Relaxed structures from a DFT study of O at the asymmetric 86° grain boundary (8 -9 1 5)/(4 -3 -1 -15) in hcp Ru

They can include metastable forms and reference structures, such as a clean host or a free molecule. Learned potentials proposed many of the starting structures, and made any amorphous part.

A form of the boundary (O8Ru232), relaxed in r2SCAN:
240
Lattice="9.7382 0 -0.0016 0.3638 10.6345 -0.0048 -1.8576 1.6454 31.3561" pbc="T T T"
Ru 4.485 9.551 0.025
Ru 7.108 9.282 0.233
Ru 5.609 7.104 0.282
Ru 6.738 4.656 0.546
Ru 8.23 6.832 0.491
Ru 7.864 2.212 0.806
Ru 9.363 4.394 0.756
Ru 0.75 1.952 1.013
Ru 9.351 10.408 1.064
Ru 0.739 7.965 1.324
Ru 2.231 10.138 1.282
Ru 3.36 7.7 1.536
Ru 1.871 5.523 1.592
Ru 4.489 5.246 1.805
Ru 3.008 3.074 1.854
Ru 4.126 0.628 2.11
Ru 5.616 2.807 2.065
Ru 6.746 0.363 2.33
Ru 5.607 8.816 2.358
Ru 6.734 6.373 2.612
Ru 8.233 8.557 2.58
Ru 9.355 6.109 2.838
Ru 7.87 3.925 2.875
Ru 9.007 1.481 3.139
Ru 0.757 3.665 3.104
Ru 1.901 1.226 3.382
Ru 0.746 9.673 3.435
Ru 1.859 7.244 3.686
Ru 3.382 9.417 3.656
Ru 3.007 4.824 3.947
Ru 4.487 6.987 3.872
Ru 4.13 2.358 4.219
Ru 5.616 4.535 4.156
Ru 6.733 2.037 4.428
Ru 5.621 10.525 4.49
Ru 6.742 8.126 4.713
Ru 8.245 10.264 4.677
Ru 9.36 7.857 4.935
Ru 7.855 5.647 4.976
Ru 9.003 3.236 5.208
Ru 0.744 5.383 5.185
Ru 1.884 2.966 5.391
Ru 0.387 0.81 5.503
Ru 2.963 0.481 5.662
Ru 1.859 8.957 5.807
Ru 4.482 8.651 5.945
Ru 2.992 6.478 6.035
Ru 5.609 6.294 6.166
Ru 4.106 4.101 6.337
Ru 6.797 3.693 6.446
Ru 5.193 1.588 6.542
Ru 7.888 1.423 6.722
Ru 6.696 9.746 6.837
Ru 7.768 7.32 6.994
Ru 9.392 9.478 7.075
Ru 0.618 7.055 7.218
Ru 8.96 4.962 7.301
Ru 0.502 2.498 7.482
Ru 1.775 4.693 7.605
O 4.079 2.709 7.798
O 3.502 5.684 7.835
Ru 1.952 10.812 7.777
O 5.35 10.746 7.969
O 8.043 10.636 8.124
Ru 6.451 5.268 8.28
Ru 4.05 9.226 8.509
Ru 8.171 3.235 8.848
Ru 1.612 8.585 8.859
Ru 5.716 2.783 8.995
Ru 6.048 7.623 9.083
Ru 2.77 2.219 9.221
Ru 8.678 7.944 9.213
Ru 3.427 6.815 9.591
Ru 0.354 1.53 9.721
Ru 0.762 6.146 9.758
Ru 7.475 0.952 9.912
Ru 5.245 11.043 10.021
Ru 8.014 5.588 10.136
Ru 2.626 10.491 10.336
Ru 5.206 4.964 10.403
Ru 2.596 4.42 10.62
Ru 0.03 9.842 10.593
Ru 0.004 3.832 10.908
Ru 7.112 9.23 10.853
Ru 4.522 8.628 11.03
Ru 7.111 3.196 11.175
Ru 4.472 2.642 11.358
Ru 1.888 8.011 11.352
Ru 1.882 2.022 11.68
Ru 9.013 7.427 11.685
Ru 6.373 6.842 11.816
Ru 8.958 1.41 11.98
Ru 3.749 6.245 12.099
Ru 6.339 0.812 12.18
Ru 1.134 5.659 12.409
Ru 4.116 10.848 12.448
Ru 8.245 5.037 12.657
Ru 1.504 10.259 12.694
Ru 5.613 4.445 12.907
Ru 8.615 9.673 12.979
Ru 3 3.877 13.18
Ru 5.985 9.058 13.195
Ru 0.37 3.269 13.449
Ru 3.392 8.482 13.466
Ru 7.478 2.668 13.737
Ru 0.766 7.877 13.737
Ru 4.858 2.072 13.935
Ru 7.855 7.276 13.997
Ru 2.255 1.478 14.239
Ru 5.243 6.686 14.24
Ru -0.362 0.874 14.482
Ru 2.629 6.097 14.524
Ru 7.11 10.912 14.731
Ru 0.002 5.512 14.796
Ru 4.493 10.32 14.994
Ru 7.11 4.914 15.057
Ru 4.492 4.318 15.314
Ru 1.883 9.74 15.274
Ru 8.991 9.136 15.52
Ru 1.874 3.717 15.561
Ru -0.752 3.13 15.837
Ru 6.366 8.549 15.795
Ru 3.747 7.948 16.042
Ru 6.356 2.526 16.082
Ru 1.129 7.352 16.299
Ru 3.747 1.946 16.362
Ru 1.129 1.354 16.625
Ru 8.237 6.754 16.56
Ru 5.61 6.169 16.832
Ru 8.601 11.392 16.874
Ru 2.997 5.58 17.116
Ru 5.985 10.788 17.117
Ru 0.384 4.99 17.36
Ru 3.381 10.194 17.421
Ru 7.474 4.389 17.619
Ru 0.762 9.598 17.62
Ru 4.847 3.784 17.891
Ru 7.869 8.998 17.908
Ru 2.255 3.208 18.161
Ru 5.24 8.389 18.177
Ru -0.376 2.593 18.377
Ru 2.626 7.821 18.449
Ru 6.736 2.007 18.662
Ru -0.005 7.229 18.7
Ru 4.123 1.418 18.909
Ru 7.106 6.607 18.947
Ru 1.9 11.454 19.177
Ru 4.491 6.021 19.257
Ru -0.718 10.856 19.377
Ru 1.867 5.424 19.54
Ru -0.773 4.839 19.672
Ru 6.358 10.244 19.677
Ru 6.351 4.255 20.005
Ru 3.767 9.624 19.998
Ru 1.129 9.07 20.182
Ru 3.717 3.638 20.326
Ru 8.235 8.434 20.449
Ru 1.128 3.036 20.504
Ru 5.643 7.846 20.737
Ru 8.21 2.424 20.763
Ru 5.613 1.775 21.021
Ru 3.033 7.302 20.953
Ru 0.225 6.678 21.221
Ru 2.994 1.223 21.335
Ru 0.764 11.314 21.444
Ru 7.477 6.12 21.599
Ru 7.886 10.736 21.635
Ru 4.812 5.451 21.766
Ru -0.439 4.322 22.144
Ru 5.47 10.047 22.136
Ru 2.191 4.643 22.273
Ru 2.524 9.483 22.361
Ru 6.627 3.681 22.498
Ru 0.069 9.031 22.508
Ru 4.189 3.04 22.848
Ru 1.789 6.998 23.077
O 0.196 1.63 23.233
O 2.89 1.52 23.388
O 4.737 6.582 23.522
Ru 6.288 1.454 23.58
O 4.16 9.557 23.559
Ru 6.465 7.573 23.751
Ru 7.737 9.768 23.875
Ru 7.621 5.211 24.139
Ru -0.72 7.304 24.056
Ru -1.153 2.788 24.281
Ru 0.471 4.946 24.363
Ru 1.543 2.52 24.519
Ru 0.352 10.843 24.634
Ru 3.046 10.678 24.814
Ru 1.442 8.573 24.91
Ru 4.134 8.165 25.02
Ru 2.63 5.972 25.191
Ru 5.247 5.788 25.321
Ru 3.757 3.616 25.411
Ru 6.38 3.309 25.55
Ru 5.276 11.785 25.695
Ru 7.852 11.456 25.853
Ru 6.356 9.3 25.966
Ru -0.764 9.031 26.149
Ru 7.495 6.883 26.171
Ru -1.121 4.409 26.421
Ru 0.384 6.619 26.381
Ru 1.497 4.14 26.644
Ru -0.006 2.002 26.679
Ru 2.618 1.742 26.866
Ru 1.506 10.229 26.929
Ru 4.11 9.908 27.138
Ru 2.623 7.731 27.2
Ru 5.232 7.442 27.41
Ru 3.753 5.279 27.485
Ru 4.858 2.849 27.7
Ru 6.381 5.022 27.671
Ru 7.493 2.593 27.922
Ru 6.339 11.041 27.975
Ru -0.768 10.785 28.217
Ru 7.482 8.601 28.253
Ru -1.115 6.157 28.519
Ru 0.369 8.341 28.482
Ru 1.505 5.893 28.745
Ru 0.006 3.71 28.777
Ru 2.632 3.45 28.998
Ru 1.493 11.903 29.026
Ru 4.113 11.638 29.247
Ru 2.623 9.459 29.291
Ru 5.232 9.192 29.503
Ru 3.751 7.02 29.552
Ru 4.88 4.566 29.821
Ru 6.368 6.743 29.765
Ru 7.5 4.301 30.033
Ru 6.008 2.128 30.074
Ru -1.112 1.858 30.293
Ru 7.489 10.314 30.343
Ru -1.124 7.872 30.6
Ru 0.376 10.054 30.55
Ru 1.502 7.61 30.811
Ru 0.009 5.434 30.865
Ru 1.132 2.984 31.124
Ru 2.63 5.162 31.075
Ru 3.754 2.715 31.332

A form of the boundary (O8Ru232), relaxed in r2SCAN:
240
Lattice="9.7382 0 0.0036 0.3638 10.6345 0.0035 -1.7083 1.7163 31.4072" pbc="T T T"
Ru 4.485 9.548 0.019
Ru 7.106 9.282 0.233
Ru 5.608 7.107 0.283
Ru 6.74 4.659 0.547
Ru 8.232 6.834 0.496
Ru 7.864 2.211 0.808
Ru 9.363 4.392 0.752
Ru 0.749 1.949 1.013
Ru 9.352 10.407 1.065
Ru 0.736 7.968 1.327
Ru 2.236 10.138 1.285
Ru 3.356 7.702 1.537
Ru 1.869 5.521 1.585
Ru 3.006 3.071 1.842
Ru 4.491 5.248 1.801
Ru 4.128 0.628 2.118
Ru 5.616 2.805 2.058
Ru 6.749 0.366 2.336
Ru 5.611 8.824 2.362
Ru 6.731 6.376 2.614
Ru 8.231 8.56 2.59
Ru 9.352 6.111 2.838
Ru 7.872 3.926 2.874
Ru 9.01 1.481 3.143
Ru 0.76 3.665 3.103
Ru 1.9 1.222 3.374
Ru 0.746 9.67 3.432
Ru 1.862 7.243 3.684
Ru 3.389 9.418 3.664
Ru 3.01 4.81 3.941
Ru 4.492 6.984 3.856
Ru 5.617 4.54 4.15
Ru 4.132 2.358 4.207
Ru 6.746 2.044 4.428
Ru 5.622 10.52 4.512
Ru 6.724 8.122 4.74
Ru 8.25 10.269 4.689
Ru 9.348 7.857 4.937
Ru 7.851 5.656 4.972
Ru 8.989 3.242 5.213
Ru 0.758 5.383 5.186
Ru 1.887 2.966 5.388
Ru 0.397 0.802 5.497
Ru 2.976 0.497 5.669
Ru 1.854 8.972 5.798
Ru 2.969 6.49 5.979
Ru 4.468 8.631 6.005
Ru 5.541 6.285 6.177
Ru 4.113 4.078 6.285
Ru 5.205 1.621 6.533
Ru 6.786 3.711 6.452
Ru 7.896 1.438 6.73
Ru 6.74 9.774 6.863
Ru 7.764 7.328 7.009
Ru 9.42 9.478 7.087
Ru 0.65 7.07 7.204
Ru 8.958 4.992 7.265
Ru 0.524 2.471 7.459
Ru 1.772 4.66 7.588
O 4.124 2.767 7.822
Ru 1.991 10.815 7.795
O 5.431 10.839 8.002
O 8.093 10.661 8.149
Ru 6.451 5.302 8.284
Ru 3.989 6.921 8.331
Ru 4.2 9.37 8.546
Ru 1.801 8.544 8.842
Ru 8.242 3.302 8.86
Ru 5.794 2.823 9
O 2.684 5.603 9.073
Ru 2.85 2.208 9.235
Ru 6.248 7.674 9.24
Ru 8.822 7.987 9.21
Ru 0.429 1.574 9.738
Ru 0.84 6.237 9.761
Ru 7.554 1.009 9.935
Ru 8.089 5.639 10.138
Ru 5.348 11.135 10.07
Ru 5.286 5.051 10.425
Ru 2.701 10.52 10.352
Ru 0.108 9.889 10.623
Ru 2.707 4.41 10.697
Ru 0.067 3.864 10.947
Ru 7.223 9.302 10.891
Ru 4.564 8.627 11.045
Ru 7.167 3.266 11.181
Ru 4.548 2.706 11.379
Ru 1.989 8.056 11.389
Ru 1.965 2.079 11.687
Ru 9.104 7.472 11.692
Ru 6.454 6.897 11.849
Ru 9.044 1.47 12.002
Ru 6.43 0.868 12.216
Ru 3.819 6.315 12.154
Ru 1.23 5.713 12.437
Ru 4.204 10.89 12.46
Ru 8.315 5.088 12.68
Ru 1.583 10.304 12.725
Ru 5.692 4.496 12.94
Ru 8.701 9.72 13.006
Ru 3.081 3.91 13.23
Ru 6.068 9.116 13.216
Ru 0.451 3.316 13.484
Ru 3.472 8.522 13.471
Ru 7.561 2.726 13.749
Ru 0.847 7.928 13.764
Ru 4.941 2.13 13.98
Ru 7.941 7.322 14.017
Ru 2.338 1.515 14.238
Ru 5.327 6.738 14.27
Ru -0.284 0.926 14.509
Ru 2.712 6.145 14.554
Ru 0.081 5.558 14.817
Ru 7.193 10.961 14.765
Ru 4.576 10.367 15.017
Ru 7.195 4.969 15.097
Ru 1.967 9.787 15.301
Ru 4.582 4.366 15.354
Ru 9.075 9.183 15.543
Ru 1.956 3.761 15.605
Ru 6.449 8.6 15.802
Ru -0.669 3.178 15.864
Ru 6.439 2.574 16.106
Ru 3.824 7.995 16.054
Ru 1.21 7.391 16.31
Ru 3.83 1.994 16.39
Ru 1.213 1.399 16.643
Ru 8.324 6.803 16.591
Ru 5.694 6.216 16.854
Ru 8.689 11.434 16.898
Ru 3.078 5.622 17.137
Ru 6.068 10.846 17.169
Ru 0.465 5.038 17.39
Ru 3.464 10.231 17.427
Ru 7.558 4.432 17.643
Ru 0.844 9.634 17.658
Ru 4.933 3.838 17.937
Ru 7.955 9.045 17.923
Ru 2.338 3.245 18.191
Ru 5.325 8.45 18.177
Ru -0.296 2.641 18.402
Ru 2.713 7.864 18.467
Ru 6.822 2.057 18.682
Ru 0.09 7.273 18.727
Ru 4.201 1.471 18.947
Ru 7.176 6.648 18.97
Ru 1.975 11.492 19.191
Ru 4.586 6.045 19.253
Ru -0.639 10.891 19.406
Ru 1.951 5.464 19.559
Ru -0.699 4.889 19.715
Ru 6.44 10.282 19.72
Ru 6.416 4.304 20.018
Ru 3.857 9.655 20.028
Ru 1.239 9.095 20.226
Ru 3.841 3.734 20.362
Ru 1.183 3.059 20.517
Ru 8.338 8.496 20.461
Ru 5.699 7.951 20.711
Ru 8.297 2.472 20.785
Ru 3.119 7.309 20.982
Ru 5.704 1.84 21.055
Ru 3.057 1.226 21.337
Ru 0.317 6.722 21.269
Ru 0.851 11.351 21.473
Ru 7.565 6.124 21.646
Ru 7.976 10.787 21.669
Ru -0.417 4.373 22.198
Ru 2.158 4.687 22.167
Ru 5.556 10.153 22.172
O 5.722 6.758 22.334
Ru 2.612 9.537 22.407
Ru 0.163 9.059 22.547
Ru 6.604 3.816 22.566
Ru 4.205 2.991 22.862
Ru 4.416 5.439 23.076
Ru 1.954 7.058 23.124
O 0.313 1.7 23.258
O 2.975 1.522 23.405
Ru 6.414 1.546 23.612
O 4.281 9.593 23.586
Ru 6.633 7.701 23.819
Ru 7.881 9.89 23.948
Ru -0.552 7.368 24.143
Ru 7.756 5.291 24.203
Ru -1.014 2.883 24.32
Ru 0.641 5.033 24.399
Ru 1.666 2.587 24.545
Ru 0.509 10.923 24.677
Ru 3.2 10.74 24.875
Ru 1.619 8.65 24.956
Ru 4.292 8.283 25.122
Ru 2.865 6.075 25.23
Ru 3.938 3.729 25.403
Ru 5.437 5.871 25.429
Ru 6.551 3.389 25.61
Ru 5.43 11.863 25.738
Ru 8.009 11.558 25.91
Ru 6.518 9.394 26.019
Ru 7.648 6.978 26.221
Ru -0.583 9.119 26.195
Ru 0.554 6.705 26.435
Ru -0.942 4.504 26.47
Ru 0.156 2.092 26.719
Ru 1.681 4.239 26.668
Ru 2.784 1.84 26.896
Ru 1.66 10.316 26.979
Ru 4.274 10.003 27.2
Ru 2.788 7.82 27.258
Ru 5.395 7.55 27.467
Ru 3.914 5.377 27.551
Ru 5.017 2.943 27.743
Ru 6.544 5.118 27.723
Ru 7.659 2.691 27.975
Ru 6.505 11.138 28.033
Ru 7.645 8.696 28.305
Ru -0.605 10.88 28.264
Ru 0.533 8.435 28.533
Ru -0.947 6.25 28.57
Ru 0.174 3.801 28.818
Ru 1.674 5.985 28.794
Ru 2.795 3.537 29.046
Ru 1.657 11.995 29.072
Ru 2.789 9.555 29.349
Ru 4.278 11.733 29.29
Ru 3.914 7.113 29.606
Ru 5.399 9.29 29.565
Ru 6.536 6.84 29.823
Ru 5.049 4.659 29.87
Ru 6.17 2.223 30.122
Ru 7.669 4.393 30.081
Ru -0.947 1.953 30.342
Ru 7.656 10.411 30.394
Ru 0.542 10.15 30.599
Ru -0.957 7.968 30.655
Ru 0.173 5.526 30.911
Ru 1.665 7.702 30.86
Ru 2.798 5.254 31.124
Ru 1.3 3.079 31.174
Ru 3.921 2.813 31.388

A form of the boundary (O8Ru232), relaxed in r2SCAN:
240
Lattice="9.7382 0 -0.002 0.3638 10.6345 -0.0042 -1.7844 1.8123 31.3672" pbc="T T T"
Ru 4.483 9.547 0.01
Ru 7.105 9.283 0.222
Ru 5.609 7.107 0.277
Ru 6.743 4.657 0.541
Ru 8.234 6.835 0.489
Ru 9.363 4.394 0.75
Ru 7.867 2.213 0.803
Ru 0.747 1.948 1.015
Ru 9.351 10.407 1.059
Ru 0.733 7.97 1.317
Ru 2.235 10.135 1.275
Ru 3.356 7.705 1.528
Ru 1.867 5.519 1.577
Ru 3.007 3.066 1.838
Ru 4.498 5.247 1.794
Ru 4.119 0.626 2.111
Ru 5.618 2.803 2.05
Ru 6.738 0.366 2.331
Ru 5.615 8.827 2.345
Ru 6.744 6.378 2.604
Ru 8.234 8.56 2.583
Ru 9.358 6.109 2.834
Ru 7.869 3.923 2.878
Ru 8.991 1.482 3.145
Ru 0.759 3.667 3.103
Ru 1.903 1.231 3.376
Ru 0.747 9.679 3.424
Ru 1.871 7.243 3.683
Ru 3.384 9.412 3.664
Ru 4.507 6.98 3.815
Ru 3.015 4.813 3.922
Ru 5.613 4.545 4.141
Ru 4.137 2.35 4.208
Ru 6.749 2.041 4.436
Ru 5.627 10.52 4.505
Ru 6.738 8.135 4.738
Ru 8.252 10.281 4.672
Ru 9.339 7.851 4.934
Ru 7.859 5.647 4.97
Ru 8.996 3.24 5.222
Ru 0.77 5.375 5.196
Ru 1.889 2.97 5.371
Ru 0.398 0.815 5.515
Ru 2.993 0.473 5.69
Ru 1.818 9.003 5.783
Ru 2.942 6.469 5.939
Ru 4.443 8.666 5.993
Ru 4.108 4.057 6.245
Ru 5.559 6.248 6.16
Ru 6.775 3.709 6.474
Ru 5.228 1.559 6.554
Ru 7.878 1.413 6.75
Ru 6.652 9.792 6.849
Ru 7.775 7.319 6.996
Ru 9.349 9.501 7.057
Ru 0.68 7.094 7.208
Ru 9.014 5.002 7.282
O 4.136 7.173 7.387
Ru 0.561 2.562 7.469
Ru 1.896 4.773 7.706
O 4.127 2.745 7.767
Ru 1.954 10.854 7.769
O 7.999 10.633 8.15
Ru 6.574 5.334 8.273
Ru 4.227 9.543 8.508
Ru 8.223 3.291 8.841
Ru 1.556 8.713 8.89
Ru 5.776 2.758 8.958
O 3.557 5.154 8.99
Ru 6.139 7.797 9.107
Ru 2.841 2.165 9.193
Ru 8.732 8.028 9.21
Ru 3.448 7.093 9.417
Ru 0.384 1.597 9.713
Ru 0.748 6.248 9.76
Ru 7.485 1.013 9.914
Ru 5.275 11.131 10.075
Ru 8.052 5.663 10.165
Ru 5.248 5.053 10.345
Ru 2.652 10.554 10.351
Ru 2.566 4.451 10.575
Ru 0.047 9.932 10.628
Ru 0.036 3.906 10.913
Ru 7.151 9.31 10.873
Ru 4.557 8.72 11.047
Ru 7.127 3.281 11.153
Ru 4.518 2.717 11.35
Ru 1.931 8.08 11.347
Ru 1.924 2.113 11.657
Ru 9.043 7.522 11.695
Ru 6.392 6.91 11.802
Ru 8.993 1.497 11.977
Ru 3.76 6.345 12.088
Ru 6.39 0.904 12.209
Ru 1.17 5.731 12.397
Ru 4.164 10.942 12.436
Ru 8.272 5.117 12.667
Ru 1.54 10.342 12.71
Ru 5.645 4.531 12.885
Ru 8.655 9.756 13.002
Ru 3.033 3.957 13.164
Ru 6.03 9.149 13.222
Ru 0.407 3.357 13.453
Ru 3.426 8.565 13.466
Ru 7.509 2.761 13.728
Ru 0.802 7.964 13.743
Ru 4.895 2.168 13.945
Ru 7.884 7.36 14
Ru 2.288 1.562 14.216
Ru 5.277 6.77 14.237
Ru -0.331 0.962 14.484
Ru 2.664 6.18 14.517
Ru 7.144 10.997 14.744
Ru 0.039 5.598 14.791
Ru 4.524 10.404 15.001
Ru 7.137 5.005 15.061
Ru 4.529 4.408 15.314
Ru 1.921 9.82 15.267
Ru 9.026 9.217 15.53
Ru 1.913 3.809 15.558
Ru -0.708 3.229 15.831
Ru 6.405 8.638 15.803
Ru 3.789 8.039 16.047
Ru 6.397 2.627 16.094
Ru 1.181 7.442 16.3
Ru 3.793 2.042 16.36
Ru 1.174 1.45 16.617
Ru 8.278 6.849 16.57
Ru 5.653 6.267 16.844
Ru 8.648 11.485 16.877
Ru 3.041 5.676 17.124
Ru 6.03 10.884 17.145
Ru 0.434 5.087 17.361
Ru 3.423 10.279 17.416
Ru 7.516 4.483 17.618
Ru 0.809 9.685 17.633
Ru 4.892 3.882 17.895
Ru 7.91 9.09 17.908
Ru 2.288 3.297 18.139
Ru 5.285 8.49 18.197
Ru -0.337 2.691 18.359
Ru 2.672 7.916 18.476
Ru 6.777 2.105 18.651
Ru 0.046 7.33 18.694
Ru 4.154 1.505 18.925
Ru 7.148 6.716 18.964
Ru 1.927 11.543 19.152
Ru 4.558 6.102 19.273
Ru -0.675 10.95 19.384
Ru 1.925 5.536 19.559
Ru -0.725 4.925 19.666
Ru 6.393 10.333 19.704
Ru 6.386 4.367 20.014
Ru 3.8 9.73 20.011
Ru 1.191 9.166 20.208
Ru 3.76 3.727 20.314
Ru 8.281 8.541 20.448
Ru 1.166 3.137 20.488
Ru 8.271 2.514 20.733
Ru 5.751 7.996 20.786
Ru 5.666 1.892 21.01
Ru 3.069 7.394 21.016
Ru 0.266 6.784 21.196
Ru 3.043 1.316 21.286
Ru 0.832 11.433 21.447
Ru 7.57 6.199 21.601
Ru 7.933 10.85 21.648
Ru 4.87 5.354 21.944
Ru -0.415 4.418 22.151
Ru 5.476 10.282 22.168
Ru 2.178 4.65 22.254
O 4.761 7.292 22.371
Ru 2.542 9.688 22.403
Ru 6.762 3.733 22.471
Ru 0.095 9.156 22.52
Ru 4.09 2.904 22.853
Ru 1.743 7.112 23.088
O 0.318 1.813 23.211
Ru 6.363 1.592 23.592
O 4.19 9.702 23.594
Ru 6.422 7.674 23.655
Ru 7.757 9.885 23.892
O 4.182 5.274 23.974
Ru -0.697 7.445 24.079
Ru 7.637 5.353 24.153
Ru -1.032 2.946 24.304
Ru 0.543 5.128 24.365
Ru 1.665 2.655 24.512
Ru 0.44 11.034 24.611
Ru 3.09 10.888 24.807
Ru 1.542 8.738 24.887
Ru 4.21 8.39 25.116
Ru 2.759 6.199 25.201
Ru 3.875 3.781 25.368
Ru 5.375 5.978 25.422
Ru 6.5 3.444 25.578
Ru 5.325 11.974 25.671
Ru 7.919 11.632 25.846
Ru 6.429 9.477 25.99
Ru -0.679 9.207 26.139
Ru 7.548 7.072 26.165
Ru -1.021 4.595 26.427
Ru 0.459 6.8 26.391
Ru 1.58 4.312 26.623
Ru 0.066 2.166 26.689
Ru 2.69 1.926 26.856
Ru 1.568 10.406 26.925
Ru 2.704 7.902 27.22
Ru 4.18 10.096 27.153
Ru 5.302 7.633 27.439
Ru 3.811 5.467 27.546
Ru 4.934 3.035 27.697
Ru 6.446 5.203 27.678
Ru 7.571 2.768 27.937
Ru 6.415 11.216 27.985
Ru -0.674 10.965 28.216
Ru 7.558 8.78 28.258
Ru -1.041 6.338 28.527
Ru 0.449 8.524 28.483
Ru 0.083 3.887 28.778
Ru 1.573 6.068 28.757
Ru 2.703 3.62 29.016
Ru 1.579 12.081 29.03
Ru 2.7 9.644 29.311
Ru 4.198 11.821 29.25
Ru 5.31 9.381 29.523
Ru 3.82 7.2 29.567
Ru 4.962 4.741 29.833
Ru 6.45 6.928 29.784
Ru 7.584 4.477 30.044
Ru 6.083 2.311 30.086
Ru -1.033 2.04 30.302
Ru 7.571 10.498 30.346
Ru -1.045 8.053 30.611
Ru 0.451 10.234 30.558
Ru 1.575 7.79 30.82
Ru 0.083 5.612 30.872
Ru 1.213 3.164 31.139
Ru 2.709 5.339 31.084
Ru 3.835 2.899 31.351
